Relaxed point defects in Al2MgSiN4 (Pmn21)

Each is one defect in a periodic cell, named by the atoms that it adds and removes. Nearby atoms may have rearranged, and its site needn't be the most stable one. Unless it was free, the lattice is the bulk crystal's, which may come from another functional.

One N vacancy (Al16Mg8N31Si8, charge +3), loosely relaxed in r2SCAN:
63
Lattice="6.325 5.3306 -4.9825 6.325 -5.3306 -4.9825 -6.325 5.3306 -4.9825" pbc="T T T"
N 6.326 4.534 -12.885
Al 4.7 3.508 -12.454
Al 7.926 3.532 -12.449
N 6.321 1.091 -10.711
Al 1.648 1.77 -10.624
N 8.088 3.542 -10.585
N 1.75 3.586 -10.611
N 4.559 3.554 -10.58
N 1.755 8.882 -10.577
N 3.165 0.763 -10.396
N 9.492 0.76 -10.4
N 3.178 6.095 -10.394
Al 4.74 1.782 -9.967
Al 7.913 1.771 -9.976
Si 3.159 4.383 -9.975
Mg 6.34 4.395 -9.965
Al 1.584 7.105 -9.978
N 3.162 -1.075 -8.212
N 9.497 -1.051 -8.209
N 3.142 4.232 -8.213
N -1.326 1.793 -8.1
N 4.929 1.799 -8.094
N 7.72 1.794 -8.099
N -1.399 7.116 -8.108
N 1.415 7.103 -8.09
N 6.308 -0.736 -7.91
N -0.016 4.593 -7.908
N 6.317 4.564 -7.902
Al 4.767 -1.767 -7.478
Al 7.883 -1.68 -7.527
Mg 3.338 0.777 -7.462
Mg 9.437 0.892 -7.532
Si 6.333 0.971 -7.465
Al -1.562 3.575 -7.462
Al 4.754 3.553 -7.469
Al 7.897 3.553 -7.474
Si -0.004 6.325 -7.466
Mg 3.2 6.251 -7.54
Si -0.328 0.728 -7.296
Al 1.59 3.952 -7.334
N 6.303 -4.275 -5.731
N 0.018 1.067 -5.692
N 6.327 1.087 -5.726
N 4.574 -1.787 -5.601
N 1.743 3.545 -5.558
N -1.762 3.556 -5.598
N 4.561 3.55 -5.597
N 3.149 0.758 -5.388
Mg 6.329 4.457 -5.051
Al 4.741 -3.559 -5.023
Si 3.164 -0.985 -4.977
Mg 6.319 -0.852 -5.048
Al -1.621 1.805 -4.968
Al 4.755 1.782 -5.001
Si -3.177 4.37 -4.979
Si 3.194 4.393 -4.962
Mg -0.046 4.503 -5
Al 1.613 1.769 -4.932
N 3.177 -1.132 -3.237
N -1.384 1.798 -3.121
N 1.434 1.783 -2.989
Mg 3.239 0.792 -2.641
Si -0.038 0.922 -2.5

One N vacancy (Al16Mg8N31Si8, charge -3), loosely relaxed in r2SCAN:
63
Lattice="6.325 5.3306 -4.9825 6.325 -5.3306 -4.9825 -6.325 5.3306 -4.9825" pbc="T T T"
N 6.223 4.399 -12.798
Al 7.881 3.622 -12.456
Mg 3.264 6.213 -12.531
Al 4.693 3.501 -12.422
N 6.319 1.126 -10.682
N 1.755 3.584 -10.667
N 8.116 3.541 -10.566
N 1.74 8.886 -10.579
N 4.516 3.518 -10.547
N 3.177 0.746 -10.447
N 3.128 6.105 -10.417
N 9.525 0.804 -10.347
Mg 6.301 4.446 -10.088
Al 7.926 1.779 -9.953
Mg 0.037 4.447 -9.971
Si 3.127 4.385 -9.962
Al 1.579 7.113 -9.965
Al 4.688 1.761 -9.948
Mg 0.036 9.902 -9.903
Al 1.506 1.776 -9.846
N 3.179 -1.083 -8.224
N 9.495 -1.064 -8.199
N 3.196 4.345 -8.211
N -1.219 1.781 -8.109
N 4.885 1.775 -8.063
N 7.726 1.77 -8.072
N -1.427 7.081 -8.081
N 1.403 7.129 -8.076
N 6.333 4.559 -7.953
N 6.304 -0.744 -7.93
N 0.006 4.601 -7.864
Mg 2.903 0.93 -7.558
Al 4.75 -1.751 -7.487
Al 7.885 -1.777 -7.545
Si 0.347 0.867 -7.506
Si 6.302 0.948 -7.457
Al 1.62 3.438 -7.502
Al -1.508 3.524 -7.478
Al 4.742 3.579 -7.484
Al 7.886 3.556 -7.48
Mg 3.158 6.231 -7.49
Si -0.004 6.302 -7.452
N 6.306 -4.234 -5.841
N -0.101 1.023 -5.668
N 6.323 1.076 -5.709
N 4.596 -1.769 -5.602
N -1.774 3.541 -5.608
N 4.586 3.578 -5.589
N 1.755 3.666 -5.54
N 3.218 0.74 -5.353
Al 1.557 1.772 -5.226
Mg -0.018 4.488 -5.067
Al 4.815 -3.54 -4.989
Si 3.192 -0.955 -4.967
Al -1.618 1.758 -4.997
Al 4.735 1.782 -4.984
Si -3.174 4.392 -4.982
Si 3.175 4.408 -4.954
N 3.182 -1.143 -3.22
N 1.391 1.794 -3.225
N -1.433 1.813 -3.125
Mg 3.118 0.845 -2.605
Si 0.001 0.969 -2.578

One N vacancy (Al16Mg8N31Si8, charge +2, atomic moments summing to 0.4 μB), loosely relaxed in r2SCAN:
63
Lattice="6.325 5.3306 -4.9825 6.325 -5.3306 -4.9825 -6.325 5.3306 -4.9825" pbc="T T T"
N 6.338 4.559 -12.874
Al 4.729 3.539 -12.456
Al 7.921 3.542 -12.454
N 6.324 1.09 -10.706
N 4.556 3.549 -10.579
N 8.087 3.544 -10.582
N 1.747 3.581 -10.598
N 1.754 8.883 -10.581
Al 1.633 1.766 -10.49
N 3.169 0.76 -10.4
N 9.493 0.762 -10.388
N 3.17 6.091 -10.389
Al 4.744 1.78 -9.967
Al 7.915 1.772 -9.971
Si 3.161 4.382 -9.967
Mg 6.331 4.428 -10.001
Al 1.585 7.104 -9.978
N 3.16 -1.064 -8.212
N 9.496 -1.063 -8.21
N 3.142 4.221 -8.211
N -1.339 1.8 -8.096
N 4.917 1.786 -8.089
N 7.723 1.786 -8.092
N -1.392 7.12 -8.102
N 1.415 7.11 -8.092
N 6.315 -0.745 -7.912
N -0.009 4.582 -7.901
N 6.314 4.568 -7.912
Al 4.757 -1.76 -7.481
Al 7.888 -1.702 -7.518
Mg 3.216 0.84 -7.504
Mg 9.476 0.882 -7.53
Si 6.326 0.961 -7.466
Al -1.569 3.572 -7.467
Al 4.755 3.551 -7.474
Al 7.893 3.555 -7.48
Mg 3.173 6.213 -7.529
Si 0.007 6.312 -7.465
Si -0.13 0.854 -7.371
Al 1.569 3.754 -7.395
N 6.298 -4.276 -5.727
N 0.012 1.08 -5.682
N 6.325 1.085 -5.724
N 4.571 -1.782 -5.602
N 1.751 3.543 -5.565
N -1.764 3.553 -5.596
N 4.563 3.552 -5.598
N 3.152 0.762 -5.39
Al 4.737 -3.553 -5.008
Si 3.163 -0.973 -4.979
Mg 6.313 -0.849 -5.042
Al -1.613 1.79 -4.976
Al 4.749 1.779 -5
Si -3.175 4.368 -4.977
Si 3.184 4.39 -4.967
Mg -0.027 4.492 -5.02
Mg 6.327 4.457 -5.033
Al 1.605 1.769 -4.939
N 3.171 -1.114 -3.235
N -1.402 1.792 -3.112
N 1.421 1.783 -3.009
Mg 3.223 0.818 -2.625
Si -0.036 0.929 -2.5

One N vacancy (Al16Mg8N31Si8, charge -2, atomic moments summing to 0.4 μB), relaxed in r2SCAN:
63
Lattice="6.325 5.3306 -4.9825 6.325 -5.3306 -4.9825 -6.325 5.3306 -4.9825" pbc="T T T"
N 6.221 4.406 -12.844
Al 7.874 3.599 -12.458
Al 4.686 3.496 -12.445
N 6.316 1.113 -10.691
N 1.769 3.624 -10.674
N 4.532 3.528 -10.564
N 8.102 3.541 -10.569
N 1.747 8.887 -10.577
N 3.15 0.761 -10.395
N 9.514 0.789 -10.358
N 3.148 6.122 -10.424
Al 7.919 1.776 -9.959
Si 3.152 4.41 -9.975
Mg 6.305 4.44 -10.038
Al 1.582 7.11 -9.971
Mg 0.017 9.861 -9.958
Al 4.697 1.766 -9.946
Al 1.547 1.865 -9.86
N 3.165 -1.089 -8.218
N 9.482 -1.074 -8.229
N 3.217 4.364 -8.226
N -1.232 1.765 -8.091
N 4.886 1.781 -8.067
N 7.726 1.774 -8.077
N -1.436 7.069 -8.086
N 1.397 7.122 -8.083
N 6.306 -0.743 -7.94
N 0.009 4.589 -7.876
N 6.339 4.571 -7.917
Mg 2.92 0.917 -7.565
Mg 9.566 0.873 -7.557
Al 1.632 3.482 -7.58
Al 7.884 -1.759 -7.539
Al 4.749 -1.745 -7.485
Si 6.303 0.953 -7.465
Al -1.516 3.526 -7.482
Al 4.746 3.579 -7.487
Al 7.895 3.554 -7.476
Mg 3.164 6.244 -7.496
Si -0.007 6.292 -7.46
Si 0.243 0.809 -7.446
N 6.336 -4.22 -5.777
N -0.071 1.029 -5.655
N 6.322 1.078 -5.717
N 4.586 -1.772 -5.597
N -1.767 3.55 -5.606
N 1.765 3.594 -5.61
N 4.581 3.563 -5.6
N 3.19 0.746 -5.382
Al 1.568 1.759 -5.114
Mg 0 4.476 -5.085
Al 4.801 -3.544 -4.977
Si 3.18 -0.954 -4.971
Mg 6.352 -0.871 -5.004
Al -1.609 1.772 -4.985
Al 4.729 1.771 -4.995
Si -3.171 4.387 -4.974
Si 3.169 4.387 -4.986
N 3.182 -1.131 -3.222
N 1.401 1.796 -3.178
N -1.411 1.812 -3.105
Mg 3.124 0.84 -2.559
Si 0.009 0.973 -2.527

One N vacancy (Al16Mg8N31Si8, charge -4, atomic moments summing to 0.4 μB), loosely relaxed in r2SCAN:
63
Lattice="6.325 5.3306 -4.9825 6.325 -5.3306 -4.9825 -6.325 5.3306 -4.9825" pbc="T T T"
N 6.239 4.446 -12.79
Al 7.881 3.653 -12.459
Al 4.707 3.539 -12.422
N 6.314 1.143 -10.677
N 1.76 3.586 -10.674
N 8.123 3.548 -10.568
N 1.738 8.88 -10.577
N 3.194 0.717 -10.49
N 4.515 3.524 -10.543
N 9.508 0.794 -10.378
N 3.123 6.106 -10.402
Mg 6.303 4.451 -10.102
Al 7.927 1.782 -9.958
Al 1.579 7.112 -9.954
Al 4.665 1.761 -9.94
Mg 0.046 4.419 -9.94
Si 3.12 4.379 -9.95
Mg 0.042 9.919 -9.887
Al 1.521 1.78 -9.762
N 3.195 -1.1 -8.232
N 9.491 -1.066 -8.209
N 3.177 4.352 -8.206
N -1.362 1.759 -8.106
N 4.93 1.768 -8.062
N 7.736 1.766 -8.073
N -1.426 7.123 -8.083
N 1.396 7.15 -8.071
N 6.327 4.549 -7.952
N 6.316 -0.754 -7.942
N -0.036 4.642 -7.857
Al 4.763 -1.762 -7.491
Al 7.892 -1.793 -7.546
Mg 2.98 0.919 -7.547
Si 6.324 0.936 -7.459
Mg 9.547 0.865 -7.527
Si 0.358 1.022 -7.541
Al 1.583 3.344 -7.529
Al -1.512 3.506 -7.482
Al 4.72 3.568 -7.489
Al 7.884 3.555 -7.48
Mg 3.146 6.23 -7.501
Si -0.018 6.327 -7.448
N 6.308 -4.23 -5.83
N -0.096 1.022 -5.662
N 6.334 1.059 -5.707
N 4.598 -1.775 -5.606
N -1.77 3.525 -5.606
N 1.76 3.648 -5.55
N 4.593 3.578 -5.59
N 3.243 0.735 -5.329
Al 1.563 1.762 -5.243
Mg -0.011 4.484 -5.102
Al 4.797 -3.55 -4.98
Si 3.201 -0.958 -4.957
Al -1.61 1.748 -4.996
Al 4.752 1.786 -4.982
Si -3.164 4.385 -4.995
Si 3.17 4.404 -4.968
N 3.173 -1.138 -3.217
N 1.393 1.782 -3.223
N -1.429 1.802 -3.121
Mg 3.132 0.848 -2.622
Si 0.004 0.959 -2.567

One Al vacancy (Al15Mg8N32Si8, charge -2, atomic moments summing to 0.7 μB), loosely relaxed in r2SCAN:
63
Lattice="6.325 5.3306 -4.9825 6.325 -5.3306 -4.9825 -6.325 5.3306 -4.9825" pbc="T T T"
N 6.315 4.554 -12.881
Al 4.731 3.55 -12.475
Al 7.899 3.551 -12.469
N 6.358 1.112 -10.72
N 4.564 3.556 -10.593
N 8.087 3.551 -10.584
N 1.738 3.772 -10.639
N 1.786 8.868 -10.595
N 3.379 0.65 -10.354
N 9.456 0.765 -10.401
N 3.202 6.125 -10.373
Al 4.742 1.773 -9.985
Al 7.922 1.776 -9.972
Si 3.134 4.384 -9.981
Mg 6.321 4.445 -10.019
Al 1.599 7.092 -9.99
N 3.162 -1.142 -8.218
N 9.481 -1.084 -8.233
N 3.175 4.265 -8.214
N -1.433 1.769 -8.087
N 4.951 1.817 -8.095
N 7.736 1.782 -8.086
N -1.427 7.106 -8.096
N 1.392 7.109 -8.107
N 6.301 -0.745 -7.935
N 1.375 1.79 -7.858
N -0.016 4.582 -7.902
N 6.34 4.566 -7.931
Mg 3.156 0.864 -7.784
Al 4.757 -1.777 -7.48
Mg 9.469 0.838 -7.497
Si -0.047 0.928 -7.454
Si 6.32 0.957 -7.467
Al -1.582 3.556 -7.486
Al 1.577 3.595 -7.508
Al 4.765 3.578 -7.478
Al 7.904 3.569 -7.486
Mg 3.178 6.21 -7.544
Si -0.014 6.294 -7.477
Al 7.886 -1.774 -7.44
Mg -3.213 6.22 -7.368
N 6.155 -4.327 -5.764
N -0.002 1.043 -5.705
N 6.313 1.091 -5.723
N 4.555 -1.776 -5.593
N -1.723 3.482 -5.619
N 1.753 3.562 -5.608
N 4.57 3.552 -5.597
N 3.16 0.762 -5.469
Mg -0.021 4.488 -5.061
Al 4.731 -3.569 -4.997
Si 3.162 -0.927 -4.99
Mg 6.333 -0.892 -5.038
Al -1.57 1.759 -4.984
Al 1.599 1.767 -5.006
Al 4.715 1.767 -5.009
Si -3.106 4.358 -4.994
Si 3.162 4.384 -4.989
Mg 6.38 4.521 -5.035
N 3.16 -1.054 -3.236
N -1.393 1.793 -3.129
N 1.396 1.787 -3.113
Si -0.006 0.96 -2.452

One Si vacancy (Al16Mg8N32Si7, charge -4), loosely relaxed in r2SCAN:
63
Lattice="6.325 5.3306 -4.9825 6.325 -5.3306 -4.9825 -6.325 5.3306 -4.9825" pbc="T T T"
N 6.327 4.237 -12.774
Al 4.741 3.484 -12.486
Al 7.913 3.483 -12.485
Mg 3.243 6.19 -12.508
N 6.327 1.095 -10.691
N 4.511 3.509 -10.591
N 8.143 3.509 -10.59
N 1.747 3.617 -10.606
Mg 6.327 4.574 -10.571
N 1.731 8.888 -10.566
N 3.18 0.742 -10.431
N 9.475 0.742 -10.432
N 3.158 6.102 -10.391
Al 1.591 1.807 -9.952
Al 4.716 1.77 -9.952
Al 7.938 1.769 -9.952
Al 1.592 7.098 -9.982
Mg 0.002 4.446 -9.945
Si 3.163 4.392 -9.946
Mg 0.003 9.918 -9.781
N 3.163 -1.091 -8.225
N 9.491 -1.092 -8.226
N -1.611 1.891 -8.196
N 1.615 1.891 -8.196
N 3.207 4.309 -8.205
N 4.926 1.775 -8.07
N 7.729 1.776 -8.07
N -1.427 7.022 -8.103
N 1.432 7.023 -8.104
N 6.327 -0.748 -7.95
N 6.327 4.572 -7.9
N 0.002 4.558 -7.847
Al 4.753 -1.746 -7.483
Al 7.902 -1.746 -7.484
Mg 3.085 0.86 -7.524
Si 6.327 0.948 -7.472
Al -1.598 3.497 -7.491
Al 1.601 3.497 -7.492
Al 4.784 3.586 -7.491
Al 7.87 3.587 -7.49
Mg 3.183 6.191 -7.517
Si 0.003 6.261 -7.461
N 6.327 -4.226 -5.75
N 6.328 1.057 -5.721
N 4.584 -1.714 -5.622
N -1.788 3.559 -5.593
N 1.794 3.558 -5.593
N 4.6 3.557 -5.584
N 3.173 0.772 -5.407
N 0.003 1.145 -5.419
Mg 0.003 4.422 -5.11
Al 4.74 -3.525 -4.969
Si 3.166 -0.939 -4.964
Al -1.56 1.772 -4.981
Al 1.566 1.772 -4.98
Al 4.739 1.767 -4.999
Si -3.175 4.383 -4.987
Si 3.18 4.383 -4.988
N 3.122 -1.021 -3.222
N -1.438 1.823 -3.053
N 1.443 1.824 -3.053
Mg 3.146 0.86 -2.534
Si 0.003 0.96 -2.537

One Si vacancy (Al16Mg8N32Si7, charge -3, atomic moments summing to 0.7 μB), loosely relaxed in r2SCAN:
63
Lattice="6.325 5.3306 -4.9825 6.325 -5.3306 -4.9825 -6.325 5.3306 -4.9825" pbc="T T T"
N 6.331 4.255 -12.8
Al 4.752 3.487 -12.49
Al 7.906 3.481 -12.49
Mg 3.26 6.187 -12.503
N 6.328 1.091 -10.691
N 4.519 3.513 -10.593
N 8.138 3.512 -10.593
N 1.745 3.603 -10.599
Mg 6.33 4.576 -10.577
N 1.741 8.882 -10.572
N 3.165 0.756 -10.406
N 9.486 0.752 -10.418
N 3.171 6.096 -10.39
Al 1.57 1.8 -9.992
Al 4.726 1.773 -9.955
Al 7.932 1.772 -9.955
Si 3.165 4.384 -9.953
Mg -0.001 4.46 -9.962
Al 1.599 7.094 -9.981
Mg 0 9.866 -9.82
N 3.159 -1.091 -8.22
N 9.495 -1.088 -8.219
N -1.56 1.914 -8.198
N 1.573 1.92 -8.192
N 3.189 4.272 -8.206
N 4.916 1.769 -8.07
N 7.737 1.77 -8.071
N -1.433 7.023 -8.099
N 1.438 7.018 -8.102
N 6.327 -0.751 -7.933
N -0.001 4.573 -7.858
N 6.325 4.567 -7.898
Al 4.75 -1.751 -7.485
Al 7.905 -1.748 -7.483
Mg 3.08 0.846 -7.511
Si 6.328 0.948 -7.468
Al -1.581 3.538 -7.477
Al 1.575 3.553 -7.463
Al 4.786 3.576 -7.489
Al 7.869 3.579 -7.491
Mg 3.187 6.179 -7.518
Si 0.002 6.274 -7.461
N 6.323 -4.246 -5.741
N 6.328 1.066 -5.719
N 4.582 -1.724 -5.622
N -1.781 3.57 -5.589
N 1.786 3.569 -5.584
N 4.588 3.551 -5.588
N 0.011 1.166 -5.473
N 3.163 0.768 -5.406
Mg 0.001 4.437 -5.074
Al 4.748 -3.527 -4.997
Si 3.164 -0.945 -4.968
Al -1.557 1.778 -4.979
Al 1.571 1.779 -4.966
Al 4.734 1.764 -4.996
Si -3.177 4.382 -4.98
Si 3.182 4.385 -4.979
N 3.133 -1.044 -3.222
N -1.428 1.811 -3.056
N 1.434 1.814 -3.047
Si 0.002 0.945 -2.524
Mg 3.145 0.854 -2.529

One interstitial N atom (Al16Mg8N33Si8, charge +1, atomic moments summing to 1.4 μB), loosely relaxed in r2SCAN:
65
Lattice="6.325 5.3306 -4.9825 6.325 -5.3306 -4.9825 -6.325 5.3306 -4.9825" pbc="T T T"
N 6.334 4.542 -12.783
Al 4.736 3.545 -12.408
Al 7.932 3.544 -12.42
N 6.349 1.079 -10.698
N 1.805 8.841 -10.579
N 1.771 3.523 -10.544
N 4.562 3.532 -10.539
N 8.101 3.542 -10.548
N 3.284 0.757 -10.364
N 9.427 0.756 -10.359
N 3.165 6.068 -10.416
N 0.548 0.717 -10.239
Mg 6.328 4.455 -10.085
Al 1.619 7.068 -9.968
Al 4.811 1.767 -9.937
Al 7.885 1.773 -9.94
Si 3.176 4.386 -9.936
Al 1.914 1.849 -9.767
Mg 0.03 9.475 -9.83
N 3.164 -1.073 -8.198
N 9.487 -1.099 -8.177
N 3.167 4.26 -8.189
N -1.376 1.785 -8.097
N 4.936 1.784 -8.052
N 7.73 1.783 -8.063
N -1.4 7.119 -8.07
N 1.409 7.12 -8.087
N 1.475 1.802 -7.964
N 6.321 4.566 -7.957
N 6.329 -0.761 -7.864
N 0.016 4.577 -7.887
Al 4.75 -1.767 -7.49
Al 7.89 -1.784 -7.453
Mg 9.483 0.847 -7.52
Si 0.027 0.949 -7.456
Al -1.552 3.58 -7.471
Al 4.756 3.563 -7.466
Al 7.904 3.562 -7.473
Mg 3.153 6.199 -7.513
Si 0.007 6.288 -7.461
Mg 3.215 0.837 -7.443
Si 6.335 0.956 -7.433
Al 1.585 3.594 -7.42
N 5.913 -4.203 -5.978
N -0.001 1.091 -5.713
N 6.328 1.084 -5.687
N 4.551 -1.754 -5.597
N 4.564 3.546 -5.576
N -1.743 3.561 -5.606
N 1.759 3.565 -5.552
N 3.155 0.767 -5.367
Al -1.616 1.784 -5.065
Mg 6.331 -0.871 -5.016
Al 1.589 1.785 -4.996
Al 4.724 1.754 -4.963
Si -3.137 4.374 -4.964
Mg 0.002 4.474 -5.005
Al 4.524 -3.475 -4.926
Si 3.154 -0.933 -4.944
Si 3.161 4.373 -4.938
N 3.172 -1.082 -3.208
N -1.469 1.813 -3.216
N 1.373 1.773 -3.097
Si -0.083 0.943 -2.751
Mg 3.159 0.865 -2.518

One interstitial N atom (Al16Mg8N33Si8, charge +3), loosely relaxed in r2SCAN:
65
Lattice="6.325 5.3306 -4.9825 6.325 -5.3306 -4.9825 -6.325 5.3306 -4.9825" pbc="T T T"
N 6.288 4.503 -12.895
Al 7.902 3.532 -12.461
Al 4.691 3.51 -12.441
N 6.306 1.088 -10.709
N 8.074 3.539 -10.591
N 1.74 3.559 -10.6
N 4.543 3.552 -10.57
N 1.738 8.872 -10.581
N 3.165 0.731 -10.452
Al 1.615 1.733 -10.492
N 9.475 0.761 -10.4
N 3.153 6.09 -10.409
Al 4.716 1.773 -9.987
Al 7.894 1.769 -9.979
Si 3.144 4.389 -9.988
Mg 6.324 4.411 -9.987
Al 1.571 7.1 -9.977
N 1.321 1.572 -8.378
N 3.161 -1.108 -8.223
N 9.484 -1.054 -8.19
N 3.152 4.308 -8.219
N -1.36 1.78 -8.115
N 4.934 1.803 -8.113
N 7.713 1.787 -8.103
N -1.422 7.115 -8.093
N 1.393 7.096 -8.09
N 6.292 -0.742 -7.889
N -0.023 4.595 -7.907
N 6.314 4.553 -7.914
N 2.078 2.112 -7.678
Al 4.77 -1.818 -7.495
Al 7.873 -1.715 -7.52
Mg 9.435 0.891 -7.54
Si 6.34 0.97 -7.465
Al 7.886 3.546 -7.476
Al -1.565 3.566 -7.463
Al 4.748 3.56 -7.478
Si -0.029 6.322 -7.463
Mg 3.196 6.3 -7.536
Si -0.278 0.742 -7.359
Mg 3.53 0.63 -7.33
Al 1.598 4.036 -7.284
N 6.272 -4.288 -5.761
N 0.009 1.063 -5.727
N 6.305 1.09 -5.725
N 4.557 -1.789 -5.616
N -1.768 3.538 -5.604
N 4.528 3.546 -5.605
N 1.712 3.597 -5.504
N 3.155 0.749 -5.327
Mg 6.308 -0.856 -5.051
Mg 6.305 4.441 -5.065
Al 4.722 -3.562 -5.031
Si 3.147 -1.004 -4.959
Al -1.617 1.779 -5.001
Al 4.746 1.794 -4.971
Si -3.184 4.353 -4.995
Mg -0.079 4.507 -4.979
Al 1.588 1.775 -4.948
Si 3.179 4.402 -4.937
N 3.168 -1.149 -3.229
N -1.386 1.774 -3.15
N 1.407 1.78 -3.038
Mg 3.197 0.796 -2.651
Si -0.033 0.914 -2.521

One interstitial N atom (Al16Mg8N33Si8, charge -3), loosely relaxed in r2SCAN:
65
Lattice="6.325 5.3306 -4.9825 6.325 -5.3306 -4.9825 -6.325 5.3306 -4.9825" pbc="T T T"
Al 7.806 3.763 -12.602
N 5.979 4.443 -12.401
Al 4.547 3.471 -12.331
N 6.312 1.141 -10.709
N 1.782 8.817 -10.697
N 1.712 3.513 -10.553
N 8.113 3.568 -10.645
N 3.23 0.731 -10.447
N 9.491 0.801 -10.4
N 4.421 3.458 -10.435
N 3.152 6.077 -10.411
Mg 6.251 4.458 -10.267
Al 7.915 1.818 -10.01
Al 1.588 7.112 -10.009
Mg 0.044 9.82 -9.962
Al 4.702 1.733 -9.926
Si 3.085 4.367 -9.9
Al 1.562 1.594 -9.789
N 1.34 -0.012 -8.713
N 3.341 -1.26 -8.229
N 9.421 -1.068 -8.192
N -1.336 1.76 -8.152
N 3.159 4.416 -8.152
N 7.715 1.756 -8.127
N -1.496 7.105 -8.106
N 1.337 7.203 -8.136
N 4.889 1.765 -8.05
N 1.408 2.148 -7.963
N 6.334 4.543 -7.992
N 6.349 -0.758 -7.909
N -0.029 4.68 -7.886
Mg 3.022 0.794 -7.634
Si 0.161 0.854 -7.585
Al 7.897 3.539 -7.557
Mg 3.158 6.372 -7.559
Al 4.85 -1.825 -7.483
Si 6.313 0.945 -7.467
Mg 9.544 0.867 -7.544
Al -1.536 3.53 -7.516
Al 4.733 3.596 -7.51
Si -0.049 6.376 -7.482
Al 7.876 -1.798 -7.45
Al 1.577 3.785 -7.393
N 6.301 -4.237 -5.822
N 0.047 1.13 -5.755
N 6.315 1.072 -5.722
N -1.771 3.537 -5.657
N 4.602 -1.775 -5.612
N 4.566 3.583 -5.594
N 3.167 0.768 -5.464
N 1.745 3.652 -5.531
Al -1.551 1.771 -5.053
Al 1.594 1.812 -5.053
Al 4.772 -3.554 -5.019
Si 3.17 -0.95 -5.037
Mg 6.334 -0.874 -4.992
Al 4.712 1.787 -5.017
Mg -0.053 4.496 -5.042
Si -3.213 4.366 -4.946
Si 3.165 4.424 -4.946
N 3.18 -1.116 -3.29
N -1.347 1.76 -3.175
N 1.435 1.773 -3.146
Si 0.026 0.921 -2.553
Mg 3.139 0.795 -2.542

One interstitial N atom (Al16Mg8N33Si8, charge +2, atomic moments summing to 0.7 μB), loosely relaxed in r2SCAN:
65
Lattice="6.325 5.3306 -4.9825 6.325 -5.3306 -4.9825 -6.325 5.3306 -4.9825" pbc="T T T"
N 6.329 4.546 -12.763
Al 4.718 3.541 -12.4
Al 7.941 3.546 -12.413
N 6.351 1.082 -10.701
N 1.767 3.533 -10.553
N 1.778 8.897 -10.584
N 4.558 3.539 -10.534
N 8.108 3.537 -10.546
N 9.421 0.742 -10.37
N 3.293 0.762 -10.373
N 3.164 6.086 -10.406
N 0.529 0.728 -10.173
Mg 6.331 4.45 -10.108
Al 1.614 7.078 -9.971
Al 4.824 1.775 -9.934
Al 7.883 1.769 -9.937
Si 3.175 4.401 -9.938
Al 1.984 1.885 -9.773
Mg -0.004 9.397 -9.765
N 3.168 -1.072 -8.197
N 9.485 -1.092 -8.183
N 3.154 4.263 -8.195
N -1.386 1.776 -8.085
N 4.936 1.79 -8.053
N 7.728 1.792 -8.059
N -1.397 7.128 -8.08
N 1.405 7.133 -8.096
N 1.455 1.801 -7.999
N 6.331 -0.758 -7.869
N 0.007 4.584 -7.89
N 6.317 4.578 -7.95
Al 4.757 -1.76 -7.492
Al 7.893 -1.769 -7.462
Mg 9.471 0.845 -7.506
Al -1.553 3.58 -7.469
Al 4.742 3.564 -7.473
Al 7.909 3.571 -7.488
Mg 3.143 6.203 -7.52
Si 0.007 6.296 -7.463
Mg 3.218 0.834 -7.449
Si 0.015 0.949 -7.441
Si 6.333 0.957 -7.436
Al 1.57 3.607 -7.431
N 0.002 1.096 -5.703
N 6.327 1.096 -5.69
N 4.576 -1.796 -5.598
N 4.56 3.545 -5.585
N -1.756 3.561 -5.604
N 1.756 3.553 -5.565
N 3.159 0.749 -5.378
Al -1.616 1.792 -5.057
Mg 6.332 -0.861 -5.015
Al 4.715 1.747 -4.97
Al 1.602 1.782 -5.005
Si -3.134 4.388 -4.956
Mg 0.001 4.475 -5.012
Al 4.48 -3.495 -4.892
Si 3.164 -0.95 -4.949
Si 3.155 4.363 -4.943
N 3.18 -1.081 -3.215
N -1.454 1.809 -3.192
N 1.394 1.777 -3.097
Si -0.053 0.949 -2.817
Mg 3.178 0.863 -2.528
N -0.363 1.019 -0.964

One interstitial N atom (Al16Mg8N33Si8, charge -2, atomic moments summing to 0.7 μB), relaxed in r2SCAN:
65
Lattice="6.325 5.3306 -4.9825 6.325 -5.3306 -4.9825 -6.325 5.3306 -4.9825" pbc="T T T"
Al 7.834 3.704 -12.548
Al 4.542 3.45 -12.365
N 5.99 4.441 -12.332
N 6.301 1.129 -10.71
N 1.812 8.819 -10.695
N 1.719 3.526 -10.563
N 8.121 3.56 -10.621
N 4.439 3.466 -10.468
N 3.168 0.722 -10.378
N 9.493 0.797 -10.402
N 3.162 6.084 -10.415
Mg 6.278 4.464 -10.212
Al 7.911 1.805 -10.007
Al 1.592 7.11 -10.004
Al 4.696 1.735 -9.923
Si 3.1 4.377 -9.916
Al 1.53 1.673 -9.838
N 1.113 -0.101 -8.619
N 3.307 -1.22 -8.241
N 9.426 -1.067 -8.203
N 3.171 4.398 -8.17
N -1.345 1.768 -8.137
N 4.89 1.769 -8.053
N 7.718 1.759 -8.127
N -1.496 7.085 -8.105
N 1.346 7.189 -8.125
N 1.43 2.104 -8.003
N 6.338 4.555 -7.962
N 6.342 -0.753 -7.911
N -0.014 4.661 -7.896
Mg 3.031 0.797 -7.632
Al 7.912 3.537 -7.562
Mg 3.163 6.342 -7.554
Al 4.828 -1.805 -7.487
Al 7.874 -1.785 -7.461
Si 0.124 0.908 -7.532
Mg 9.535 0.867 -7.548
Si 6.315 0.951 -7.471
Al -1.53 3.542 -7.524
Al 4.733 3.588 -7.51
Si -0.045 6.357 -7.482
Al 1.59 3.756 -7.419
N 6.301 -4.208 -5.824
N 0.053 1.147 -5.74
N 6.32 1.083 -5.726
N -1.738 3.544 -5.659
N 4.601 -1.771 -5.612
N 1.761 3.638 -5.556
N 4.575 3.582 -5.594
N 3.167 0.766 -5.47
Mg 6.394 4.493 -5.152
Al 4.761 -3.549 -5.014
Si 3.179 -0.944 -5.025
Mg 6.333 -0.858 -5.009
Al -1.553 1.775 -5.048
Al 1.612 1.816 -5.039
Al 4.715 1.782 -5.02
Si -3.159 4.329 -4.976
Si 3.17 4.421 -4.957
Mg -0.021 4.493 -5.042
N 3.188 -1.101 -3.279
N -1.361 1.777 -3.174
N 1.436 1.783 -3.144
Si 0.021 0.947 -2.557
Mg 3.126 0.799 -2.516
